Relaxed structures from a DFT study of interstitial H in amorphous InGaZnO4 of low density (5.53 g/cm³)

They can include metastable forms and reference structures, such as a clean host or a free molecule. Learned potentials proposed many of the starting structures, and made any amorphous part.

A periodic cell (24 Ga, 1 H, 24 In, 96 O and 24 Zn atoms, charge -1), relaxed in HSE06:
169
Lattice="13.19 0 0 0 13.19 0 0 0 13.19" pbc="T T T"
In 4.243 12.569 0.001
In 8.069 4.702 0.123
O 1.639 3.532 0.162
Zn 8.32 7.652 0.169
In 2.047 10.477 0.173
O 5.619 0.892 0.252
Zn 13.034 7.801 0.313
O 11.367 11.451 0.326
In 11.459 4.703 0.468
O 0.293 0.623 0.579
Ga 2.981 7.168 0.557
O 9.657 8.923 0.565
Zn 9.548 12.446 0.63
O 4.383 3.787 0.703
O 9.907 1.159 0.777
O 4.574 7.936 1.08
O 7.432 2.982 1.223
Zn 11.75 1.177 1.511
O 7.667 6.32 1.48
O 9.781 4.628 1.716
O 0.735 11.143 1.726
Zn 1.364 4.421 1.856
O 2.258 6.238 1.918
O 3.304 12.914 1.867
Ga 12.126 11.226 1.995
In 6.427 1.307 2.118
O 8.697 11.495 2.054
Zn 1.374 13.017 2.063
O 12.718 4.695 2.178
O 13.017 7.875 2.225
O 6.871 9.002 2.299
In 9.171 2.68 2.463
Ga 4.198 3.796 2.522
In 5.99 7.067 2.515
In 9.017 9.493 2.468
O 11.641 12.785 2.939
O 11.206 2.403 3.071
O 5.288 5.159 3.09
Ga 1.242 7.151 3.147
O 11.11 10.182 3.139
O 6.032 12.688 3.095
O 2.527 3.678 3.202
O 8.129 1.159 3.337
O 5.124 2.396 3.333
In 9.134 5.9 3.331
Ga 4.256 12.401 3.323
O 9.793 7.823 3.424
Zn 11.675 8.347 3.539
O 0.895 0.849 3.665
Ga 11.944 4.014 3.666
Ga 6.022 9.847 3.693
O 4.372 10.646 3.767
In 8.025 12.38 3.793
O 8.345 3.979 4.092
Zn 12.22 1.04 4.162
O 2.058 8.396 4.213
Ga 6.59 4.546 4.303
O 7.148 6.386 4.324
O 10.828 5.183 4.503
O 5.258 8.335 4.53
O 7.52 10.459 4.543
Zn 11.023 11.586 4.515
O 0.823 5.971 4.579
O 3.635 0.172 4.789
Zn 1.616 4.182 4.801
Zn 3.489 9.347 4.953
Ga 1.94 0.933 5.088
O 13.023 3.378 5.084
In 4.739 2 5.337
O 12.435 8.167 5.388
O 9.33 12.123 5.455
Zn 12.009 6.241 5.613
O 5.754 3.737 5.715
Ga 6.347 7.408 5.69
Zn 1.158 7.589 5.726
O 2.547 2.57 5.925
O 11.634 1.182 5.966
O 11.988 11.213 6.088
Zn 9.172 3.813 6.203
O 7.771 8.243 6.485
O 1.666 13.022 6.518
In 8.214 10.387 6.553
Ga 12.214 2.801 6.662
O 3.258 10.25 6.743
O 8.015 5.245 6.79
In 10.003 0.286 6.934
O 5.057 0.768 6.961
O 8.84 2.038 7.019
O 5.353 6.581 6.959
O 10.587 6.748 7.024
In 11.834 9.286 7.006
In 3.629 12.385 6.993
Ga 8.762 6.843 7.243
O 10.941 3.921 7.339
Zn 6.158 4.83 7.278
O 1.957 7.733 7.413
O 6.481 11.22 7.352
In 13.166 12.225 7.419
O 13.144 5.832 7.479
O 9.861 9.717 7.593
Ga 2.02 2.841 7.748
O 0.253 2.376 7.999
Ga 2.109 9.458 7.986
O 0.376 10.186 7.995
Ga 11.467 5.546 8.143
Zn 6.911 12.846 8.222
O 2.332 4.558 8.252
O 8.844 12.5 8.393
O 11.536 0.036 8.456
Ga 1.505 6.255 8.491
Zn 5.058 1.939 8.579
Zn 5.319 10.402 8.627
Zn 4.992 7.232 8.718
O 3.11 1.822 8.849
O 5.465 3.893 8.871
In 8.335 2.24 9.006
O 8.821 7.253 9.034
O 3.994 11.748 8.954
O 11.762 8.475 9.077
Ga 9.938 8.752 9.187
O 0.994 12.688 9.23
O 6.611 1.155 9.306
O 3.286 6.638 9.508
O 5.717 8.861 9.539
O 8.322 4.197 9.57
Zn 3.772 4.71 9.579
In 12.931 1.08 9.665
O 2.104 9.497 9.87
O 11.296 5.703 9.962
O 6.102 6.284 10.052
In 10.077 12.552 10.11
Ga 6.647 4.588 10.218
O 0.878 6.919 10.209
In 13.062 9.833 10.185
In 2.447 11.735 10.343
O 9.404 1.323 10.456
In 7.406 7.822 10.55
O 11.357 11.005 10.565
Ga 2.84 1.786 10.674
Zn 9.54 5.273 10.672
H 4.717 8.749 10.713
O 9.044 9.264 10.679
Ga 12.359 6.875 10.929
O 1.039 2.034 11.022
Ga 2.543 7.59 10.977
O 3.649 3.398 11.104
O 11.76 0.574 11.32
O 3.274 0.179 11.457
O 4.122 8.623 11.527
O 0.851 11.161 11.68
O 12.208 8.599 11.785
O 6.646 3.975 11.911
O 8.439 6.369 11.883
O 8.974 11.737 12.048
In 10.336 2.025 12.112
In 10.427 9.959 12.153
O 9.856 4.049 12.251
O 3.048 6.074 12.273
O 6.934 8.801 12.417
Zn 7.402 10.792 12.389
Zn 12.677 12.392 12.359
Ga 3.151 4.278 12.632
O 12.435 6.144 12.64
Ga 0.543 2.19 12.79
Zn 5.762 2.694 12.907
O 1.769 8.329 12.896
O 5.564 10.956 12.94
Ga 5.212 9.129 12.99
O 12.051 2.775 13.16

A periodic cell (24 Ga, 24 In, 96 O and 24 Zn atoms), relaxed in r2SCAN:
168
Lattice="13.19 0 0 0 13.19 0 0 0 13.19" pbc="T T T"
O 1.669 3.497 0.113
In 8.125 4.781 0.143
In 1.266 10.022 0.102
O 5.793 0.975 0.232
Zn 8.297 7.728 0.186
O 11.32 11.641 0.306
In 11.47 4.708 0.389
Zn 12.755 7.713 0.529
O 0.284 0.667 0.583
O 9.681 8.937 0.622
Zn 9.431 12.536 0.606
O 9.87 1.233 0.735
O 4.403 3.818 0.706
Ga 3.024 7.144 0.683
O 1.572 8.226 0.939
O 4.668 7.873 1.068
O 7.441 3.082 1.277
Zn 11.718 1.219 1.467
O 7.728 6.39 1.523
O 9.833 4.678 1.713
O 0.644 11.179 1.715
O 3.301 12.644 1.667
Zn 1.435 4.267 1.88
O 2.435 5.994 2.01
Ga 12.027 11.31 1.98
Zn 1.397 12.993 1.991
O 12.781 4.566 2.053
O 8.728 11.553 2.078
In 6.497 1.364 2.156
O 12.732 7.415 2.395
O 6.887 9.068 2.354
In 9.199 2.723 2.47
Ga 4.21 3.866 2.534
In 9.002 9.538 2.53
In 6.025 7.12 2.554
O 11.566 12.847 2.925
O 11.221 2.415 3.046
Ga 1.258 7.073 2.998
O 6.035 12.687 2.985
O 5.316 5.199 3.12
O 11.122 10.182 3.121
O 2.573 3.473 3.221
Ga 4.262 12.37 3.222
O 5.181 2.459 3.323
In 9.183 5.959 3.348
O 8.169 1.192 3.402
O 0.92 0.785 3.597
Ga 11.986 4.036 3.597
O 9.723 7.91 3.602
Zn 11.619 8.334 3.612
Ga 6.059 9.875 3.786
O 4.401 10.671 3.836
In 8.015 12.397 3.828
Zn 12.262 1.064 4.117
O 8.401 4.012 4.126
O 2.087 8.346 4.057
Ga 6.619 4.576 4.317
O 7.194 6.413 4.366
O 10.923 5.233 4.467
Zn 11.001 11.647 4.466
O 0.917 5.904 4.564
O 5.295 8.358 4.606
O 7.562 10.489 4.626
O 3.644 0.179 4.67
Zn 1.671 4.133 4.778
Zn 3.465 9.31 4.888
Ga 1.945 0.906 5.042
O 13.059 3.312 4.998
In 4.745 2.03 5.303
O 12.553 8.11 5.341
O 9.366 12.12 5.474
Zn 12.209 6.17 5.571
Zn 1.308 7.558 5.618
O 5.822 3.743 5.744
Ga 6.447 7.459 5.743
O 11.698 1.099 5.943
O 2.561 2.54 5.908
O 12.022 11.146 5.96
Zn 9.166 3.802 6.105
O 1.678 13.003 6.492
Ga 12.252 2.751 6.582
O 7.871 8.3 6.581
O 3.082 10.243 6.64
In 8.294 10.469 6.708
O 8.131 5.287 6.823
In 11.761 9.225 6.823
In 9.989 0.317 6.92
O 5.078 0.749 6.894
In 3.687 12.309 6.85
O 8.797 2.034 6.973
O 5.453 6.59 6.991
O 10.722 6.846 7.081
O 10.933 3.865 7.186
Zn 6.272 4.847 7.289
Ga 8.874 6.884 7.305
O 6.406 11.216 7.285
In 13.136 12.158 7.341
O 13.188 5.72 7.436
O 1.945 7.704 7.379
Ga 2.035 2.804 7.723
O 10.004 9.664 7.8
Ga 1.981 9.453 7.916
O 0.258 2.356 7.969
Ga 11.485 5.423 8.049
O 0.153 10.019 8.009
Zn 6.845 12.846 8.139
O 2.394 4.523 8.219
O 8.793 12.323 8.282
Ga 1.546 6.198 8.42
O 11.493 13.16 8.421
Zn 5.06 1.908 8.525
Zn 5.093 7.317 8.711
Zn 5.378 10.423 8.711
O 3.125 1.786 8.832
O 5.542 3.858 8.848
O 4.079 11.802 8.864
In 8.288 2.285 8.961
O 8.941 7.185 9.142
O 0.903 12.548 9.199
O 6.607 1.123 9.267
O 3.391 6.614 9.432
Ga 10.027 8.704 9.397
Zn 3.866 4.684 9.495
O 5.856 8.886 9.532
In 12.919 1.034 9.606
O 8.341 4.229 9.559
O 11.778 8.239 9.826
O 2.063 9.664 9.767
O 11.378 5.393 9.875
O 6.078 6.288 10.1
In 10.033 12.491 10.052
Ga 6.671 4.603 10.226
O 0.98 6.826 10.2
In 2.532 11.779 10.228
In 13.115 9.908 10.256
O 9.386 1.283 10.355
O 11.332 10.947 10.545
Zn 9.561 5.338 10.633
In 7.414 7.823 10.571
Ga 2.885 1.812 10.661
Ga 12.383 6.705 10.722
O 9.035 9.278 10.811
Ga 2.687 7.387 10.934
O 1.071 1.944 10.979
O 3.678 3.434 11.073
O 11.735 0.544 11.263
O 3.373 0.191 11.418
O 1.079 11.393 11.768
O 6.693 4.044 11.933
O 8.49 6.429 11.908
In 10.306 2.037 12.02
O 3.334 8.735 12.051
O 8.878 11.742 12.057
O 9.846 4.072 12.209
O 2.967 6.086 12.328
In 10.477 10.042 12.263
Zn 7.326 10.704 12.28
O 6.799 8.793 12.419
O 12.66 9.19 12.38
Zn 12.726 12.505 12.383
O 12.195 6.322 12.507
Ga 3.174 4.28 12.624
Ga 0.548 2.194 12.731
O 5.344 10.922 12.713
Ga 5.011 9.066 12.836
Zn 5.841 2.801 12.975
O 12.05 2.788 13.021
In 4.426 12.727 13.1
